Relaxed surfaces of ZrVO4 (P2/c)

Miller indices refer to the conventional cell with roughly a = 4.9 Å, b = 5.2 Å, c = 5.1 Å, beta = 97.3°. A slab's termination, or an adsorbate's site, needn't be the most stable one. Unless it was free, the lattice is the bulk crystal's, which may come from another functional.

A (010) slab (32 O, 8 V and 8 Zr atoms), relaxed in r2SCAN:
48
Lattice="5.0196 0 0 1.1887 9.6446 0 0 0 24.4696" pbc="T T F"
O 5.135 1.387 7.462
O 2.989 3.435 7.462
O 5.73 6.21 7.462
O 3.583 8.257 7.462
Zr 1.255 0 8.416
Zr 1.849 4.822 8.416
V 4.062 2.411 8.466
V 4.656 7.233 8.466
O 2.751 1.221 9.194
O 5.372 3.602 9.194
O 3.346 6.043 9.194
O 5.967 8.424 9.194
O 0.218 1.229 10.045
O 2.886 3.594 10.045
O 0.812 6.051 10.045
O 3.481 8.416 10.045
V 1.552 2.411 10.65
V 2.146 7.233 10.65
Zr 3.765 0 10.993
Zr 4.359 4.822 10.993
O 2.192 1.149 11.778
O 0.912 3.673 11.778
O 2.787 5.971 11.778
O 1.506 8.495 11.778
O 4.702 1.149 12.692
O 3.422 3.673 12.692
O 5.297 5.971 12.692
O 4.016 8.495 12.692
Zr 1.255 0 13.477
Zr 1.849 4.822 13.477
V 4.062 2.411 13.82
V 4.656 7.233 13.82
O 2.727 1.229 14.424
O 5.396 3.594 14.424
O 3.322 6.051 14.424
O 5.991 8.416 14.424
O 0.242 1.221 15.276
O 2.863 3.602 15.276
O 0.836 6.043 15.276
O 3.457 8.424 15.276
V 1.552 2.411 16.003
V 2.146 7.233 16.003
Zr 3.765 0 16.053
Zr 4.359 4.822 16.053
O 2.625 1.387 17.007
O 0.479 3.435 17.007
O 3.22 6.21 17.007
O 1.073 8.257 17.007

A (010) slab with OH added as an adsorbate (1 H, 33 O, 8 V and 8 Zr atoms, net moment 1 μB), relaxed in r2SCAN with the first 30 atoms held:
50
Lattice="5.0196 0 0 1.1887 9.6446 0 0 0 24.4696" pbc="T T F"
O 5.135 1.387 6.212
O 2.989 3.435 6.212
O 5.73 6.21 6.212
O 3.583 8.257 6.212
Zr 1.255 0 7.166
V 4.062 2.411 7.216
Zr 1.849 4.822 7.166
V 4.656 7.233 7.216
O 2.751 1.221 7.944
O 5.372 3.602 7.944
O 3.346 6.043 7.944
O 5.967 8.424 7.944
O 0.218 1.229 8.795
O 2.886 3.594 8.795
O 0.812 6.051 8.795
O 3.481 8.416 8.795
V 1.552 2.411 9.4
V 2.146 7.233 9.4
Zr 3.765 0 9.743
Zr 4.359 4.822 9.743
O 2.192 1.149 10.528
O 0.912 3.673 10.528
O 2.787 5.971 10.528
O 1.506 8.495 10.528
O 4.702 1.149 11.442
O 3.422 3.673 11.442
O 5.297 5.971 11.442
O 4.016 8.495 11.442
Zr 1.255 0 12.227
Zr 1.849 4.822 12.227
V 4.028 2.392 12.574
V 4.695 7.245 12.565
O 5.293 3.688 13.149
O 2.853 1.098 13.212
O 3.325 6.089 13.169
O 6.023 8.422 13.199
O 0.323 1.277 13.853
O 2.802 3.573 14.042
O 0.879 6.044 13.986
O 3.479 8.393 14.156
Zr 4.325 4.738 14.689
V 2.201 7.187 14.738
Zr 3.928 0.113 14.838
V 1.375 2.257 15.155
O 3.089 6.154 15.737
O 1.182 8.071 15.737
O 0.541 3.64 15.844
O 2.684 1.361 15.853
O 0.214 1.025 16.272
H 0.747 0.512 16.884

A (010) slab with OH added as an adsorbate (1 H, 33 O, 8 V and 8 Zr atoms, net moment 1 μB), relaxed in r2SCAN with the first 30 atoms held:
50
Lattice="5.0196 0 0 1.1887 9.6446 0 0 0 24.4696" pbc="T T F"
O 5.135 1.387 6.212
O 2.989 3.435 6.212
O 5.73 6.21 6.212
O 3.583 8.257 6.212
Zr 1.255 0 7.166
V 4.062 2.411 7.216
Zr 1.849 4.822 7.166
V 4.656 7.233 7.216
O 2.751 1.221 7.944
O 5.372 3.602 7.944
O 3.346 6.043 7.944
O 5.967 8.424 7.944
O 0.218 1.229 8.795
O 2.886 3.594 8.795
O 0.812 6.051 8.795
O 3.481 8.416 8.795
V 1.552 2.411 9.4
V 2.146 7.233 9.4
Zr 3.765 0 9.743
Zr 4.359 4.822 9.743
O 2.192 1.149 10.528
O 0.912 3.673 10.528
O 2.787 5.971 10.528
O 1.506 8.495 10.528
O 4.702 1.149 11.442
O 3.422 3.673 11.442
O 5.297 5.971 11.442
O 4.016 8.495 11.442
Zr 1.255 0 12.227
Zr 1.849 4.822 12.227
V 4.034 2.4 12.579
V 4.699 7.266 12.562
O 5.401 3.567 13.147
O 2.66 1.259 13.207
O 3.321 6.108 13.154
O 6.01 8.402 13.186
O 2.86 3.669 13.951
O 0.912 6.013 14.044
O 3.509 8.393 13.985
O 0.192 1.197 14.084
V 1.606 2.349 14.688
V 2.292 7.125 14.705
Zr 4.438 4.705 14.767
Zr 4.934 9.576 14.966
O 2.676 1.629 15.739
O 0.509 3.477 15.738
O 3.194 6.132 15.738
O 1.487 8.205 15.666
O 4.349 8.96 16.727
H 4.806 8.332 17.291

A (010) slab (32 O, 8 V and 8 Zr atoms, net moment 2 μB), relaxed in r2SCAN with the first 30 atoms held:
48
Lattice="5.0196 0 0 1.1887 9.6446 0 0 0 24.4696" pbc="T T F"
O 5.135 1.387 6.212
O 2.989 3.435 6.212
O 5.73 6.21 6.212
O 3.583 8.257 6.212
Zr 1.255 0 7.166
V 4.062 2.411 7.216
Zr 1.849 4.822 7.166
V 4.656 7.233 7.216
O 2.751 1.221 7.944
O 5.372 3.602 7.944
O 3.346 6.043 7.944
O 5.967 8.424 7.944
O 0.218 1.229 8.795
O 2.886 3.594 8.795
O 0.812 6.051 8.795
O 3.481 8.416 8.795
V 1.552 2.411 9.4
V 2.146 7.233 9.4
Zr 3.765 0 9.743
Zr 4.359 4.822 9.743
O 2.192 1.149 10.528
O 0.912 3.673 10.528
O 2.787 5.971 10.528
O 1.506 8.495 10.528
O 4.702 1.149 11.442
O 3.422 3.673 11.442
O 5.297 5.971 11.442
O 4.016 8.495 11.442
Zr 1.255 0 12.227
Zr 1.849 4.822 12.227
V 4.08 2.421 12.571
V 4.674 7.244 12.57
O 5.424 3.568 13.136
O 6.019 8.392 13.137
O 2.697 1.277 13.192
O 3.293 6.1 13.195
O 0.266 1.168 14.016
O 2.93 3.602 14.035
O 0.862 5.988 14.012
O 3.527 8.417 14.036
V 1.753 2.218 14.728
V 2.347 7.037 14.729
Zr 4.525 4.665 14.815
Zr 5.121 9.484 14.816
O 0.629 3.393 15.717
O 1.221 8.21 15.72
O 2.648 1.271 15.797
O 3.246 6.095 15.8

A (010) slab (32 O, 8 V and 8 Zr atoms, net moment 2 μB), relaxed in HSE06+D4 with the first 30 atoms held:
48
Lattice="5.0196 0 0 1.1887 9.6446 0 0 0 24.4696" pbc="T T F"
O 5.135 1.387 6.212
O 2.989 3.435 6.212
O 5.73 6.21 6.212
O 3.583 8.257 6.212
Zr 1.255 0 7.166
V 4.062 2.411 7.216
Zr 1.849 4.822 7.166
V 4.656 7.233 7.216
O 2.751 1.221 7.944
O 5.372 3.602 7.944
O 3.346 6.043 7.944
O 5.967 8.424 7.944
O 0.218 1.229 8.795
O 2.886 3.594 8.795
O 0.812 6.051 8.795
O 3.481 8.416 8.795
V 1.552 2.411 9.4
V 2.146 7.233 9.4
Zr 3.765 0 9.743
Zr 4.359 4.822 9.743
O 2.192 1.149 10.528
O 0.912 3.673 10.528
O 2.787 5.971 10.528
O 1.506 8.495 10.528
O 4.702 1.149 11.442
O 3.422 3.673 11.442
O 5.297 5.971 11.442
O 4.016 8.495 11.442
Zr 1.255 0 12.227
Zr 1.849 4.822 12.227
V 4.079 2.423 12.543
V 4.673 7.246 12.543
O 5.424 3.562 13.105
O 6.019 8.385 13.105
O 2.704 1.275 13.165
O 3.299 6.098 13.166
O 0.287 1.147 13.985
O 2.945 3.589 14.004
O 0.881 5.969 13.984
O 3.542 8.409 14.005
V 1.774 2.2 14.688
V 2.368 7.022 14.688
Zr 4.545 4.646 14.77
Zr 5.14 9.467 14.771
O 2.661 1.265 15.743
O 0.638 3.382 15.662
O 3.256 6.088 15.744
O 1.232 8.203 15.662

A (010) slab with OH added as an adsorbate (1 H, 33 O, 8 V and 8 Zr atoms, net moment 1 μB), relaxed in HSE06+D4 with the first 30 atoms held:
50
Lattice="5.0196 0 0 1.1887 9.6446 0 0 0 24.4696" pbc="T T F"
O 5.135 1.387 6.212
O 2.989 3.435 6.212
O 5.73 6.21 6.212
O 3.583 8.257 6.212
Zr 1.255 0 7.166
V 4.062 2.411 7.216
Zr 1.849 4.822 7.166
V 4.656 7.233 7.216
O 2.751 1.221 7.944
O 5.372 3.602 7.944
O 3.346 6.043 7.944
O 5.967 8.424 7.944
O 0.218 1.229 8.795
O 2.886 3.594 8.795
O 0.812 6.051 8.795
O 3.481 8.416 8.795
V 1.552 2.411 9.4
V 2.146 7.233 9.4
Zr 3.765 0 9.743
Zr 4.359 4.822 9.743
O 2.192 1.149 10.528
O 0.912 3.673 10.528
O 2.787 5.971 10.528
O 1.506 8.495 10.528
O 4.702 1.149 11.442
O 3.422 3.673 11.442
O 5.297 5.971 11.442
O 4.016 8.495 11.442
Zr 1.255 0 12.227
Zr 1.849 4.822 12.227
V 4.031 2.394 12.546
V 4.694 7.246 12.536
O 5.292 3.689 13.126
O 3.327 6.093 13.142
O 2.853 1.104 13.18
O 6.011 8.43 13.172
O 0.31 1.275 13.823
O 2.809 3.586 14.003
O 0.881 6.051 13.952
O 3.466 8.403 14.107
Zr 4.326 4.739 14.635
V 2.194 7.193 14.696
Zr 3.899 0.113 14.777
V 1.339 2.241 15.131
O 3.076 6.179 15.679
O 1.192 8.072 15.679
O 2.636 1.336 15.797
O 0.519 3.635 15.793
O 0.166 1.034 16.218
H 0.662 0.542 16.872

A (010) slab with OH added as an adsorbate (1 H, 33 O, 8 V and 8 Zr atoms, net moment 1 μB), relaxed in HSE06+D4 with the first 30 atoms held:
50
Lattice="5.0196 0 0 1.1887 9.6446 0 0 0 24.4696" pbc="T T F"
O 5.135 1.387 6.212
O 2.989 3.435 6.212
O 5.73 6.21 6.212
O 3.583 8.257 6.212
Zr 1.255 0 7.166
V 4.062 2.411 7.216
Zr 1.849 4.822 7.166
V 4.656 7.233 7.216
O 2.751 1.221 7.944
O 5.372 3.602 7.944
O 3.346 6.043 7.944
O 5.967 8.424 7.944
O 0.218 1.229 8.795
O 2.886 3.594 8.795
O 0.812 6.051 8.795
O 3.481 8.416 8.795
V 1.552 2.411 9.4
V 2.146 7.233 9.4
Zr 3.765 0 9.743
Zr 4.359 4.822 9.743
O 2.192 1.149 10.528
O 0.912 3.673 10.528
O 2.787 5.971 10.528
O 1.506 8.495 10.528
O 4.702 1.149 11.442
O 3.422 3.673 11.442
O 5.297 5.971 11.442
O 4.016 8.495 11.442
Zr 1.255 0 12.227
Zr 1.849 4.822 12.227
V 4.035 2.402 12.55
V 4.701 7.269 12.534
O 5.405 3.557 13.115
O 3.329 6.106 13.13
O 2.663 1.26 13.177
O 6.007 8.398 13.158
O 2.876 3.663 13.925
O 0.202 1.177 14.046
O 0.937 5.993 14.009
O 3.52 8.383 13.954
V 1.628 2.332 14.642
Zr 4.465 4.689 14.72
V 2.322 7.098 14.665
Zr 4.958 9.56 14.908
O 1.517 8.162 15.603
O 2.656 1.591 15.685
O 0.522 3.475 15.681
O 3.217 6.128 15.687
O 4.427 8.969 16.678
H 4.894 8.36 17.248
